Relaxed structures: amorphous SiO2/HfO2 with an oxide layer of 50% Ag and 50% Ti

Each slab has the added oxide between SiO2 below and HfO2 above. Learned potentials melted, quenched and relaxed it. DFT then relaxed only its middle, for up to 12 steps.

A slab (Ag4Hf24O106Si24Ti4), relaxed in r2SCAN:
162
Lattice="10.5 0 0 0 10.5 0 0 0 29" pbc="T T F"
O 3.003 5.303 5.394
O 2.218 7.992 5.427
O 0.328 6.162 5.627
O 0.389 10.054 5.664
O 3.948 2.685 5.947
Si 1.937 6.441 5.932
O 3.007 0.001 5.956
O 8.006 0.011 6.085
Si 4.059 4.326 6.239
O 5.602 4.932 6.174
O 9.13 8.247 6.153
Si 1.809 9.397 6.189
O 8.254 5.712 6.391
Si 9.46 9.825 6.448
Si 9.542 6.713 6.505
Si 3.913 1.186 6.666
O 5.473 0.71 6.822
Si 6.841 5.403 7.171
Si 6.946 0.243 7.328
O 2.064 6.485 7.557
O 3.537 4.511 7.72
O 1.465 8.93 7.752
O 9.767 10.467 7.938
O 6.519 6.773 7.994
O 10.076 6.903 8.031
O 3.166 1.264 8.111
O 7.048 4.171 8.226
O 6.835 9.361 8.198
O 7.665 1.368 8.279
Si 1.074 7.456 8.392
Si 9.141 1.09 8.954
Si 6.793 7.977 9.053
O 10.055 2.446 9.19
Si 3.488 4.136 9.263
O 4.868 3.317 9.544
Si 2.953 0.616 9.607
O 2.113 3.325 9.55
O 3.657 9.659 9.59
Si 6.396 3.859 9.664
O 1.381 0.404 9.944
O 1.115 7.287 9.989
Si 0.589 3.283 10.082
O 3.491 5.49 10.124
O 8.061 7.765 10.066
O 5.578 8.069 10.118
O 0.094 4.787 10.308
O 9.327 0.454 10.453
O 6.329 5.251 10.492
O 7.289 2.849 10.562
Si 4.37 8.866 10.812
O 3.567 1.405 10.897
Si 0.551 6.163 11.041
Si 0.307 0.721 11.119
O 0.548 2.354 11.441
O 3.404 7.772 11.484
Si 3.333 6.178 11.584
Si 8.345 7.523 11.665
O 9.743 6.688 11.795
O 1.804 5.808 12.033
O 4.74 9.885 12.005
Si 6.17 5.456 12.093
Si 7.04 2.641 12.165
Si 4.339 0.951 12.281
O 5.772 1.699 12.361
O 7.141 6.704 12.429
O 4.598 5.669 12.485
O 8.573 8.836 12.547
O 0.538 10.463 12.497
O 8.4 2.058 12.818
O 6.7 4.109 12.827
Ag 1.333 2.934 13.374
O 3.46 1.262 13.579
Hf 9.88 9.556 13.805
Si 8.571 1.963 14.451
O 8.87 0.401 14.875
O 2.223 6.197 14.859
O 0.271 8.31 14.886
O 6.533 8.932 14.936
O 7.038 2 14.988
O 9.533 3.094 14.978
Ag 7.464 6.879 15.236
O 1.933 3.279 15.382
Ti 3.163 1.589 15.497
O 4.392 3.438 15.47
Ti 6.651 10.469 15.715
Ti 3.049 4.958 15.799
O 1.855 0.475 15.868
O 4.892 0.609 15.869
Ag 4.507 8.287 15.924
Ti 6.107 3.325 15.986
O 6.807 4.9 16.242
O 9.781 5.874 16.215
Hf 0.185 4.007 16.429
Hf 1.034 7.177 16.351
O 4.361 5.993 16.546
O 1.749 5.212 17.142
O 2.594 8.102 17.243
O 0.376 2.322 17.385
O 3.294 1.67 17.531
O 6.737 10.138 17.478
O 6.337 2.391 17.559
O 7.065 7.349 17.726
O 10.181 7.855 17.818
Hf 1.493 0.706 17.973
Hf 5.016 0.799 18.095
Hf 5.59 5.865 18.093
Hf 8.822 6.18 18.12
O 9.847 4.373 18.366
O 10.101 0.403 18.599
O 7.324 4.968 18.845
O 4.827 4.301 18.963
O 4.749 9.56 19.036
Hf 10.066 2.529 19.278
Hf 3.006 8.174 19.271
Hf 6.702 8.686 19.269
O 1.67 9.674 19.288
Ag 2.576 4.141 19.413
Hf 6.504 3.234 19.454
Hf 10.048 9.034 19.47
O 4.945 7.094 19.601
O 8.214 9.736 19.73
O 5.149 1.718 19.824
O 1.428 1.929 19.761
O 8.233 2.129 19.822
O 1.555 7.007 19.834
O 8.587 7.216 19.82
O 10.173 8.335 21.45
O 3.166 3.087 21.469
O 6.663 3.088 21.465
O 10.164 3.09 21.466
O 3.166 8.335 21.452
O 6.67 8.338 21.451
O 6.668 5.809 21.644
O 10.168 5.808 21.65
O 3.167 0.56 21.657
O 6.666 0.562 21.66
O 10.169 0.562 21.654
O 3.169 5.806 21.652
Hf 1.418 1.676 21.948
Hf 8.418 1.677 21.949
Hf 1.419 6.923 21.932
Hf 4.918 6.924 21.931
Hf 8.418 6.926 21.93
Hf 4.917 1.677 21.952
Hf 6.667 4.344 23.046
Hf 10.166 4.342 23.048
Hf 3.167 9.584 23.04
Hf 6.668 9.586 23.042
Hf 10.17 9.585 23.038
Hf 3.168 4.341 23.05
O 1.413 3.042 23.423
O 4.919 3.046 23.426
O 8.415 3.047 23.422
O 1.417 8.287 23.408
O 4.921 8.292 23.404
O 8.42 8.293 23.404
O 1.418 0.229 23.47
O 4.914 0.233 23.475
O 8.421 0.233 23.47
O 1.418 5.485 23.466
O 4.919 5.49 23.466
O 8.415 5.491 23.464

A slab (Ag4Hf24O106Si24Ti4), relaxed in r2SCAN:
162
Lattice="10.5 0 0 0 10.5 0 0 0 28" pbc="T T F"
O 7.656 1.917 5.127
O 2.867 2.865 5.092
O 5.545 3.432 5.058
O 0.218 3.483 5.054
O 0.972 0.906 5.19
O 0.403 8.743 5.247
O 8.999 10.304 5.247
O 10.279 6.094 5.364
O 8.203 4.44 5.463
Si 1.363 2.436 5.581
Si 7.058 3.302 5.675
Si 9.795 4.607 5.814
O 2.228 7.192 5.777
Si 0.024 10.211 5.768
Si 4.264 2.882 5.938
Si 7.805 0.562 5.992
Si 0.621 7.326 5.987
O 6.435 10.212 5.988
O 4.045 9.175 6.237
O 4.459 1.349 6.467
Si 3.308 7.849 6.785
Si 5.028 10.358 6.77
O 4.31 6.599 7.075
O 1.403 2.57 7.202
O 6.815 3.069 7.246
O 4.238 3.925 7.195
O 10.083 4.404 7.426
O 0.079 10.281 7.406
O 8.265 0.832 7.537
O 2.075 5.135 7.607
O 0.199 7.421 7.572
Si 3.682 5.298 7.829
Si 1.043 3.939 8.002
O 2.537 8.238 8.174
O 5.268 10.115 8.349
Si 9.358 0.05 8.458
Si 6.572 3.234 8.803
O 8.683 9.07 8.765
Si 1.123 7.851 8.895
O 6.609 4.827 9.148
O 5.19 2.512 9.264
O 3.903 5.61 9.408
O 1.177 3.516 9.533
O 7.717 2.57 9.766
O 9.799 0.636 9.881
O 4.593 8.188 9.88
O 0.879 9.139 9.91
Si 5.286 9.632 9.876
O 1.088 6.64 10
O 7.899 6.891 10.159
Si 8.084 8.499 10.166
Si 6.981 5.615 10.515
Si 4.304 6.746 10.52
O 6.759 9.357 10.474
O 4.638 0.335 10.744
Si 4.743 1.953 10.728
Si 10.334 9.922 10.879
O 3.262 2.519 11.048
Si 1.859 3.34 10.987
O 5.639 6.159 11.229
O 9.169 8.883 11.299
Si 7.534 2.85 11.358
O 7.684 4.505 11.519
Si 1.674 6.329 11.522
O 2.157 4.783 11.576
O 3.145 7.044 11.597
O 5.965 2.487 11.719
O 0.724 2.687 11.893
O 0.2 0.218 12.235
O 8.649 2.095 12.231
Si 10.196 1.739 12.665
O 0.764 6.646 12.779
Ag 7.734 4.993 13.908
O 5.959 0.73 13.956
Ag 3.695 4.965 14.038
O 5.633 5.763 14.107
O 10.362 1.895 14.243
O 1.696 4.444 14.444
Ag 1.067 10.106 14.578
Ag 5.81 2.789 14.73
Hf 0.563 6.511 14.813
O 9.906 8.131 14.754
O 7.194 8.409 14.855
O 2.087 8.076 14.95
O 2.539 1.635 15.115
O 9.54 5.121 15.057
Ti 1.25 2.889 15.209
Ti 6.139 10.059 15.16
Ti 5.929 7.068 15.278
O 4.738 8.582 15.299
O 7.775 10.485 16.178
Hf 8.786 8.56 16.294
Ti 3.106 8.195 16.355
O 2.032 6.221 16.546
O 7.299 6.426 16.483
O 5.228 0.253 16.685
O 10.358 2.947 16.687
O 7.745 3.143 16.761
O 4.864 3.277 16.819
O 4.701 6.625 16.834
O 2.674 10.03 16.808
O 2.343 3.297 16.883
O 9.927 6.803 16.946
O 10.17 10.153 16.886
Hf 3.508 1.416 17.013
Hf 8.795 4.95 16.988
Hf 8.914 1.42 17.154
Hf 3.502 4.925 17.33
O 7.367 8.505 17.998
O 2.191 8.167 18.174
Hf 6.275 3.165 18.335
Hf 1.107 9.95 18.333
Hf 0.979 3.137 18.441
Hf 0.869 6.66 18.38
Hf 6.192 6.766 18.362
Hf 6.17 10.151 18.402
O 2.074 1.346 18.459
O 7.393 1.342 18.509
O 7.337 4.979 18.515
O 10.069 4.811 18.67
O 4.818 1.481 18.825
O 10.058 1.523 18.84
O 2.133 4.936 18.786
O 4.859 4.953 18.844
O 10.282 8.426 18.922
O 4.993 8.472 18.864
O 0.79 3.183 20.489
O 6.039 3.182 20.488
O 0.792 6.683 20.491
O 6.042 6.684 20.49
O 0.791 10.182 20.489
O 6.041 10.182 20.49
O 3.512 3.181 20.684
O 8.763 3.18 20.683
O 3.512 6.679 20.685
O 8.763 6.679 20.685
O 3.513 10.178 20.685
O 8.762 10.18 20.685
Hf 4.626 1.43 20.972
Hf 9.876 1.43 20.972
Hf 4.626 4.929 20.973
Hf 9.878 4.929 20.973
Hf 4.628 8.429 20.974
Hf 9.877 8.431 20.973
Hf 2.041 3.178 22.073
Hf 7.29 3.178 22.073
Hf 2.041 6.678 22.075
Hf 7.291 6.678 22.074
Hf 2.041 10.176 22.074
Hf 7.291 10.178 22.073
O 0.745 1.432 22.446
O 5.994 1.433 22.446
O 0.744 4.932 22.447
O 5.995 4.932 22.445
O 0.744 8.433 22.449
O 5.994 8.432 22.448
O 3.186 1.428 22.495
O 8.436 1.428 22.496
O 3.187 4.928 22.498
O 8.437 4.928 22.497
O 3.185 8.426 22.497
O 8.435 8.427 22.497

A slab (Ag4Hf24O106Si24Ti4), relaxed in r2SCAN:
162
Lattice="10.5 0 0 0 10.5 0 0 0 29" pbc="T T F"
O 1.528 5.65 5.366
O 10.086 7.745 5.465
O 4.692 8.739 5.506
O 2.846 0.21 5.614
O 0.362 1.265 5.641
O 2.357 2.89 5.567
O 7.409 8.107 5.553
O 3.949 4.829 5.99
Si 0.961 7.053 6.047
O 2.122 8.178 5.985
O 8.904 10.155 6.034
Si 1.901 1.433 6.129
Si 2.369 4.428 6.12
Si 8.849 8.543 6.186
Si 3.306 9.261 6.213
O 8.444 2.309 6.266
O 6.804 4.389 6.279
Si 5.981 8.136 6.317
Si 9.491 1.085 6.486
Si 5.364 5.053 6.76
O 5.612 6.641 6.8
Si 8.04 3.655 7.089
O 9.398 4.539 7.341
O 1.598 4.3 7.576
O 0.579 6.617 7.564
O 6.166 9.104 7.624
O 1.927 1.31 7.762
O 8.875 8.168 7.76
O 3.611 9.394 7.812
O 9.86 1.13 8.073
Si 0.256 5.11 8.079
O 5.057 4.369 8.191
O 7.438 3.297 8.567
Si 4.966 9.235 8.703
Si 0.757 1.27 8.878
Ag 7.771 6.785 8.85
Si 6.192 4.006 9.332
O 0.921 10.265 9.534
O 0.093 5.351 9.694
O 4.546 7.972 9.684
O 5.441 10.38 9.755
O 0.916 2.422 10.012
O 6.805 5.274 10.108
O 9.606 7.989 10.21
O 5.47 2.884 10.273
Si 0.373 9.051 10.4
O 1.4 7.749 10.547
Si 0.093 6.705 10.595
Si 6.116 10.207 11.219
O 7.732 10.279 11.214
O 3.135 1.86 11.333
Si 1.795 2.8 11.334
Si 4.576 7.68 11.267
O 2.417 4.33 11.391
O 4.605 6.042 11.426
Si 4.705 2.289 11.552
O 5.779 8.696 11.798
O 10.424 9.795 11.803
O 5.496 0.96 12.09
Ag 7.465 5.589 12.101
O 10.217 6.338 12.125
Si 3.728 4.898 12.203
O 3.408 8.079 12.341
Si 8.927 10.19 12.3
O 0.83 2.59 12.628
O 4.625 3.583 12.587
O 9.011 1.19 12.9
O 8.614 8.973 13.362
O 3.251 5.675 13.547
Si 10.159 2.068 13.645
Si 3.004 7.295 13.694
Hf 9.815 7.316 13.807
O 1.471 7.594 14.076
O 8.174 6.053 14.213
O 9.361 3.324 14.331
Ag 6.978 9.242 14.676
O 0.29 1.106 14.755
O 4.003 7.675 14.956
O 10.488 5.773 15.103
Ti 9.01 4.809 15.288
O 2.784 0.093 15.438
Ag 2.778 2.467 15.518
O 10.185 8.371 15.609
O 4.491 3.968 15.917
Hf 0.807 10.067 15.889
O 5.567 9.64 16.117
Ti 1.105 6.993 16.203
O 2.516 5.76 16.329
Hf 4.549 6.032 16.333
Ti 3.73 9.328 16.277
O 2.04 8.507 16.668
O 0.903 3.428 16.82
O 6.382 5.254 17.045
O 9.006 4.619 17.225
O 0.41 0.16 17.636
Hf 5.375 3.421 17.62
O 4.538 7.766 17.605
O 6.036 1.519 17.75
Si 10.112 3.444 17.846
O 0.583 6.317 17.781
O 3.846 10.372 18.047
O 9.073 2.262 18.098
Hf 2.107 4.608 18.118
Hf 5.809 9.795 18.137
O 4.124 5.32 18.228
O 7.537 7.429 18.4
O 3.511 2.94 18.499
Hf 7.571 5.42 18.799
O 7.643 10.044 18.823
O 6.839 3.555 19.143
O 0.449 4.001 19.13
Hf 7.659 1.606 19.401
O 1.611 8.543 19.429
Hf 3.846 1.285 19.516
Hf 4.298 6.999 19.537
Hf 0.436 10.169 19.518
Hf 0.442 6.994 19.677
O 5.663 8.59 19.814
O 2.309 5.947 19.93
Ti 7.691 8.373 19.877
O 9.567 8.582 19.871
O 5.879 5.929 20.046
O 9.117 5.908 20.031
O 2.125 0.654 20.125
O 5.706 0.755 20.085
O 9.322 0.746 20.194
O 0.508 1.945 21.729
O 4.008 1.943 21.731
O 7.511 1.946 21.73
O 0.511 7.193 21.729
O 4.009 7.194 21.726
O 7.509 7.196 21.728
O 0.513 4.667 21.925
O 4.011 4.667 21.926
O 7.511 4.668 21.924
O 0.515 9.918 21.927
O 4.012 9.917 21.927
O 7.511 9.919 21.925
Hf 2.264 0.532 22.216
Hf 5.762 0.532 22.215
Hf 9.263 0.532 22.213
Hf 2.262 5.782 22.213
Hf 5.761 5.782 22.212
Hf 9.262 5.782 22.211
Hf 0.512 3.195 23.314
Hf 4.012 3.197 23.315
Hf 7.512 3.197 23.314
Hf 0.513 8.445 23.313
Hf 4.011 8.444 23.313
Hf 7.51 8.446 23.313
O 2.26 1.904 23.686
O 5.761 1.904 23.686
O 9.262 1.9 23.686
O 2.262 4.345 23.743
O 5.762 4.344 23.74
O 9.262 4.341 23.736
O 2.264 7.153 23.683
O 5.76 7.152 23.683
O 9.26 7.15 23.683
O 2.262 9.594 23.745
O 5.761 9.593 23.741
O 9.262 9.59 23.736

A slab (Ag4Hf24O106Si24Ti4), relaxed in r2SCAN:
162
Lattice="10.5 0 0 0 10.5 0 0 0 29" pbc="T T F"
O 2.196 9.582 5.284
O 3.457 1.497 5.424
O 4.907 9.695 5.443
O 2.229 6.995 5.569
O 3.56 4.339 5.667
O 10.252 8.343 5.8
Si 3.481 10.419 5.855
Si 1.383 8.343 6.003
O 7.583 8.795 6.054
Si 2.72 5.62 6.333
Si 3.714 2.834 6.353
Si 6.082 9.27 6.519
O 9.355 0.16 6.64
O 10.402 2.577 6.564
O 1.267 4.969 6.654
Si 9.071 9.065 6.711
O 5.261 2.635 6.874
O 6.335 0.138 7.335
Si 0.986 3.529 7.328
Si 9.438 1.567 7.42
O 5.471 8.047 7.383
O 2.467 2.821 7.45
O 3.37 10.364 7.495
O 7.912 2.169 7.573
O 3.667 6.087 7.58
O 1.453 8.596 7.609
Si 6.341 1.71 7.69
O 9.073 8.654 8.299
Si 4.519 7.212 8.392
Si 2.511 9.425 8.513
O 0.241 3.894 8.701
O 10.253 1.353 8.814
O 9.43 6.233 9.04
O 3.45 8.221 9.103
O 6.037 2.016 9.258
O 5.136 6.311 9.52
Si 8.796 7.628 9.544
O 1.734 10.253 9.6
Si 10.412 5.109 9.714
Si 0.758 0.954 10.034
O 7.395 7.102 10.183
O 1.225 5.924 10.251
Si 5.785 2.976 10.53
O 6.55 4.424 10.473
O 1.721 2.131 10.621
Si 6.251 6.028 10.619
O 4.186 3.139 10.737
O 9.415 8.488 10.761
O 9.711 4.323 10.939
O 10.403 0.375 11.262
Si 3.163 2.048 11.417
O 3.809 0.611 11.493
Si 1.679 6.392 11.738
Si 9.346 9.768 11.724
O 7.896 0.025 11.849
O 6.368 2.22 11.854
O 2.824 7.526 11.926
O 5.641 6.353 12.087
O 2.64 5.218 12.399
Si 7.596 1.464 12.543
O 8.939 2.343 12.493
Si 9.571 3.814 12.453
O 0.356 6.58 12.649
Ag 3.989 9.617 12.839
O 2.957 2.568 12.994
Ti 4.102 6.591 13.058
O 9.722 9.261 13.192
O 0.493 3.847 13.286
O 8.698 4.895 13.285
Ti 2.302 4.037 13.837
O 7.166 1.32 14.12
Ag 4.658 1.524 14.227
Ti 10.081 5.82 14.165
O 4.312 7.957 14.157
O 4.059 5.052 14.373
Si 9.277 8.812 14.654
O 9.137 7.23 14.845
O 1.369 5.746 14.976
O 7.927 9.551 15.121
Si 7.558 0.572 15.525
O -0.001 9.335 15.567
O 2.451 3.446 15.686
Ag 7.524 4.952 15.745
Ag 4.471 9.526 15.708
O 9.705 4.551 15.768
Ti 4.351 4.584 16.129
O 2.183 0.189 16.328
O 5.366 3.117 16.257
O 8.758 1.28 16.352
O 6.24 0.559 16.457
Hf 0.956 4.593 16.521
O 5.62 5.884 16.583
Si 0.933 9.78 16.727
O 3.189 5.264 17.622
O 1.138 8.53 17.791
O 0.313 0.322 17.881
O 4.073 0.305 17.914
O 7.254 8.536 17.947
Hf 2.331 1.393 18.038
Hf 5.582 1.768 17.951
O 0.617 2.946 17.991
Hf 9.286 1.878 18.158
O 7.434 2.729 18.232
O 3.798 2.777 18.217
O 0.59 5.7 18.215
Hf 6.142 6.923 18.23
O 4.072 7.949 18.26
Hf 2.307 6.918 18.546
O 7.777 5.782 18.625
O 5.947 0.274 19.48
O 9.029 0.43 19.511
O 5.465 5.459 19.547
Hf 4.177 9.566 19.529
O 2.239 0.212 19.637
Hf 3.893 4.243 19.637
Hf 7.283 4.226 19.636
Hf 0.436 9.527 19.637
Hf 7.527 9.485 19.617
Hf 0.664 4.289 19.699
O 9.285 3.363 19.963
O 2.137 2.988 20.121
O 5.608 2.99 20.079
O 2.333 5.565 20.067
O 2.105 8.235 20.122
O 5.808 8.244 20.123
O 9.33 8.379 20.103
O 0.473 9.455 21.747
O 3.97 9.454 21.747
O 7.472 9.455 21.749
O 0.473 4.207 21.765
O 3.972 4.205 21.766
O 7.475 4.207 21.765
O 0.473 6.928 21.948
O 3.974 6.929 21.95
O 7.474 6.928 21.949
O 0.475 1.684 21.956
O 3.977 1.681 21.955
O 7.476 1.683 21.957
Hf 2.224 8.046 22.232
Hf 5.725 8.046 22.231
Hf 9.225 8.044 22.232
Hf 2.226 2.798 22.251
Hf 5.725 2.797 22.252
Hf 9.225 2.799 22.251
Hf 0.475 0.209 23.335
Hf 3.975 0.207 23.334
Hf 7.476 0.209 23.336
Hf 0.474 5.465 23.345
Hf 3.974 5.466 23.345
Hf 7.474 5.465 23.346
O 2.222 4.173 23.72
O 5.724 4.174 23.72
O 9.223 4.173 23.721
O 2.225 9.42 23.7
O 5.723 9.42 23.698
O 9.227 9.418 23.699
O 2.226 1.359 23.771
O 5.727 1.358 23.774
O 9.225 1.358 23.773
O 2.223 6.615 23.765
O 5.724 6.616 23.767
O 9.224 6.614 23.767

A slab (Ag4Hf24O106Si24Ti4), relaxed in r2SCAN:
162
Lattice="10.5 0 0 0 10.5 0 0 0 29" pbc="T T F"
O 2.8 1.732 5.384
O 3.78 4.45 5.477
O 2.109 9.531 5.617
O 5.702 6.305 5.732
O 2.849 6.98 5.809
Si 4.111 5.93 6.128
Si 3.501 2.99 6.167
O 8.087 7.658 6.203
Si 2.239 0.499 6.315
O 0.204 7.961 6.515
Si 1.842 8.138 6.458
O 8.111 5.045 6.605
Si 7.133 6.383 6.605
O 0.777 1.049 6.742
O 4.866 2.257 6.657
O 9.102 10.183 6.72
O 8.94 2.442 7.03
Si 9.228 8.556 6.972
Si 9.775 1.052 7.329
O 2.535 3.349 7.431
O 3.264 0.193 7.596
Si 8.142 3.76 7.63
O 4.159 5.885 7.752
O 6.579 3.515 7.908
O 2.259 8.384 8.027
Si 5.511 2.351 8.131
O 6.653 6.576 8.147
O 4.837 8.443 8.161
Si 3.508 9.333 8.49
Si 5.133 6.892 8.595
O 8.918 8.432 8.563
O 6.283 1.079 8.777
O 9.939 0.973 8.949
Si 2.794 3.078 9
O 8.663 4.085 9.141
O 4.367 2.756 9.2
O 1.661 2.117 9.636
O 2.548 4.497 9.808
O 3.315 9.626 10.024
Si 8.681 8.665 10.125
Si 0.182 1.715 10.236
O 5.313 6.464 10.174
Si 6.764 0.716 10.37
O 7.981 10.113 10.362
Si 8.994 4.378 10.627
O 10.02 5.604 10.59
O 7.631 7.575 10.662
O 10.103 8.295 10.86
O 9.8 2.947 10.977
O 5.474 0.035 11.109
Si 6.666 6.409 11.148
O 7.167 2.012 11.221
O 7.56 4.989 11.277
Si 2.357 5.071 11.302
O 1.689 6.568 11.411
Si 4.063 9.849 11.431
O 0.494 0.693 11.459
Si 0.061 6.85 11.48
Ag 5.498 3.371 11.63
O 3.837 4.98 12.037
O 1.427 4.077 12.179
O 4.266 8.434 12.153
O 3.044 0.228 12.299
Si 1.486 0.436 12.746
O 6.177 6.759 12.655
O 9.851 6.663 12.907
Ag 8.527 2.448 13.239
Si 5.141 7.839 13.372
O 1.684 1.842 13.536
Si 1.454 3.432 13.666
O 0.926 9.768 13.69
Ti 4.17 5.066 13.855
O 5.761 9.126 14.164
O 5.653 4.155 14.274
O 4.207 6.835 14.262
O 0.062 3.619 14.413
O 2.743 4.091 14.438
Ti 9.003 6.538 14.533
O 7.537 7.501 14.93
O 8.381 4.838 15.083
Ag 3.576 1.446 15.257
O 10.1 7.471 15.499
Ti 6.837 8.935 15.674
Hf 0.664 9.252 15.654
O 8.431 9.987 15.773
O 8.327 2.33 15.861
Hf 6.738 3.621 15.856
O 1.68 0.524 16.014
O 5.432 2.115 16.273
Hf 9.894 3.906 16.331
O 5.439 7.869 16.533
O 1.977 8.084 16.458
O 0.969 4.97 16.761
Hf 8.635 0.797 17.34
O 6.162 4.819 17.364
O 10.311 2.213 17.569
O 8.818 5.051 17.616
O 10.418 10.003 17.565
O 6.743 10.187 17.606
Hf 1.685 6.535 17.705
O 3.655 5.842 17.76
Ti 5.398 6.67 17.797
O 3.611 0.214 17.908
Hf 1.648 1.161 17.867
Hf 5.377 1.311 18.134
O 7.342 7.219 18.07
O 7.36 2.289 18.301
O 2.626 2.824 18.266
O 10.248 7.104 18.265
Si 8.752 6.47 18.609
O 5.086 8.056 19.135
Hf 6.867 4.064 19.214
Hf 3.514 4.33 19.226
O 1.895 8.126 19.194
O 5.123 2.901 19.325
Ag 0.032 3.534 19.343
Hf 7.019 9.018 19.342
Hf 10.45 8.962 19.343
Hf 3.498 9.314 19.336
O 8.684 10.461 19.472
O 1.622 0.133 19.691
O 1.844 5.366 19.668
O 5.332 5.408 19.735
O 5.343 0.027 19.812
O 8.428 5.401 19.845
O 8.721 7.934 19.807
O 3.47 4.179 21.394
O 6.97 4.178 21.396
O 10.469 4.18 21.398
O 3.47 9.427 21.395
O 6.969 9.428 21.395
O 10.468 9.429 21.394
O 3.47 1.455 21.59
O 6.97 1.456 21.592
O 10.469 1.456 21.591
O 3.47 6.706 21.592
O 6.971 6.705 21.592
O 10.471 6.707 21.588
Hf 1.719 0.343 21.877
Hf 5.22 0.342 21.879
Hf 8.719 0.344 21.879
Hf 1.719 5.593 21.88
Hf 5.22 5.593 21.88
Hf 8.72 5.593 21.879
Hf 3.47 2.929 22.978
Hf 6.97 2.93 22.98
Hf 10.47 2.929 22.98
Hf 3.47 8.179 22.979
Hf 6.971 8.178 22.979
Hf 10.47 8.178 22.977
O 1.719 1.782 23.402
O 5.22 1.783 23.404
O 8.72 1.784 23.404
O 1.723 4.223 23.352
O 5.216 4.223 23.352
O 8.716 4.225 23.354
O 1.719 7.032 23.404
O 5.221 7.033 23.404
O 8.722 7.032 23.404
O 1.718 9.473 23.35
O 5.219 9.473 23.352
O 8.718 9.473 23.352

A slab (Ag4Hf24O106Si24Ti4), relaxed in r2SCAN:
162
Lattice="10.5 0 0 0 10.5 0 0 0 29" pbc="T T F"
O 2.996 5.014 5.212
O 5.366 3.873 5.612
O 5.246 6.572 5.552
Si 4.455 5.193 5.914
O 7.318 8.254 6.147
O 0.257 4.085 6.176
Si 1.819 4.564 6.279
O 7.016 1.911 6.351
O 10.146 8.079 6.501
Si 5.887 7.631 6.637
O 3.101 0.407 6.733
O 2.465 3.141 6.8
Si 5.922 2.995 6.872
O 1.563 6.036 6.942
O 4.772 8.794 6.89
Si 8.675 8.676 6.985
O 8.685 10.321 7.033
O 2.119 8.527 7.319
Si 8.118 1.306 7.385
Si 0.922 7.451 7.381
Si 3.167 1.871 7.481
O 9.255 2.443 7.496
Si 3.418 9.474 7.466
O 4.739 2.2 7.629
Si 10.026 3.853 7.629
O 4.248 5.209 7.572
O 6.521 4.073 7.963
O 9.201 5.213 8.03
O 6.17 6.789 8.01
O 8.483 7.932 8.41
Si 5.619 5.339 8.483
O 7.323 1.287 8.8
O 0.644 3.569 8.783
O 2.486 1.594 8.936
Si 9.276 6.598 8.929
O 0.328 7.123 8.875
O 3.622 9.763 9.068
Si 1.447 2.55 9.723
O 5.257 5.21 10.024
O 0.821 9.293 10.228
Si 6.799 1.431 10.341
O 0.445 1.521 10.443
O 8.708 6.176 10.351
O 5.393 0.626 10.533
Si 4 10.235 10.59
O 6.481 2.966 10.74
O 2.32 3.442 10.729
Ag 1.729 7.479 10.874
Si 1.041 0.092 11.047
O 2.663 0.428 11.295
Si 5.81 4.327 11.27
O 8.015 1.011 11.423
O 7.012 7.904 11.584
Si 7.817 6.569 11.651
O 4.366 9.089 11.713
Si 2.887 4.276 11.953
O 6.912 5.235 11.989
O 2.555 5.803 11.959
O 4.498 3.984 12.203
O 10.494 0.101 12.396
Si 9.169 1.053 12.582
O 8.989 6.63 12.829
O 9.802 2.525 12.949
Ag 7.297 9.344 13.028
O 2.263 8.761 13.26
Si 3.852 9.001 13.26
O 2.239 3.567 13.363
Ag 1.351 6.782 13.636
O 8.471 0.509 14.016
O 4.576 7.784 14.133
O 4.186 10.382 14.114
Ti 0.359 3.235 14.246
Si 9.061 5.892 14.228
O 10.411 4.977 14.312
O 7.795 4.955 14.44
Ag 0.656 9.482 14.42
Hf 3.387 3.978 15.018
O 5.108 5.044 14.994
O 9.227 6.992 15.403
Si 6.613 4.743 15.496
O 9.879 2.254 15.607
O 2.603 5.794 15.601
Ti 3.81 7.192 15.708
O 1.613 3.242 15.758
Hf 3.517 0.302 15.911
Ti 8.808 0.727 15.888
O 4.203 2.35 15.896
O 6.789 3.244 16.032
O 3.181 8.804 16.225
O 9.771 9.47 16.216
O 1.594 0.575 16.398
O 6.916 5.799 16.697
Si 9.558 7.903 16.652
O 7.281 0.795 16.756
Hf 5.884 2.254 17.437
Hf 0.739 2.453 17.392
O 0.501 7.564 17.387
O 4.347 6.756 17.471
O 4.557 0.609 17.693
O 9.777 0.94 17.741
O 9.98 4.175 17.775
O 8.508 7.849 17.832
O 5.105 4.159 18.044
Hf 0.801 9.857 18.049
Ti 5.99 5.917 18.223
O 1.981 3.898 18.326
Hf 0.849 5.713 18.313
O 1.692 1.151 18.805
O 7.438 2.526 18.925
O 5.984 7.722 18.876
O 2.467 9.18 18.897
Hf 3.901 7.74 19.309
Hf 3.517 0.548 19.447
Hf 8.641 0.824 19.444
Hf 8.751 4.12 19.404
Hf 3.615 4.283 19.429
O 7.452 5.697 19.415
O 2.421 6.194 19.359
Hf 7.783 7.95 19.626
O 10.126 9.699 19.714
O 7.403 9.84 19.714
O 4.404 2.401 19.834
O 10.133 5.777 19.852
O 9.892 2.485 19.963
O 4.795 5.87 19.971
O 4.666 9.507 20.03
O 8.81 0.734 21.547
O 8.811 4.211 21.548
O 8.824 7.722 21.543
O 3.559 0.733 21.558
O 3.561 4.212 21.556
O 3.573 7.722 21.553
O 0.851 7.721 21.744
O 6.099 7.721 21.741
O 0.841 0.724 21.754
O 6.088 0.724 21.753
O 0.841 4.217 21.754
O 6.09 4.217 21.753
Hf 4.972 2.471 22.044
Hf 10.224 2.47 22.037
Hf 4.985 5.97 22.035
Hf 10.237 5.968 22.03
Hf 4.984 9.472 22.037
Hf 10.237 9.471 22.029
Hf 2.314 0.722 23.145
Hf 7.567 0.723 23.136
Hf 2.316 4.217 23.143
Hf 7.567 4.217 23.137
Hf 2.322 7.719 23.137
Hf 7.574 7.72 23.129
O 3.61 2.473 23.525
O 8.861 2.472 23.516
O 3.619 5.97 23.508
O 8.869 5.969 23.499
O 3.618 9.473 23.509
O 8.869 9.474 23.498
O 1.167 2.47 23.567
O 6.419 2.472 23.565
O 1.177 5.973 23.561
O 6.429 5.975 23.557
O 1.177 9.467 23.56
O 6.43 9.468 23.559
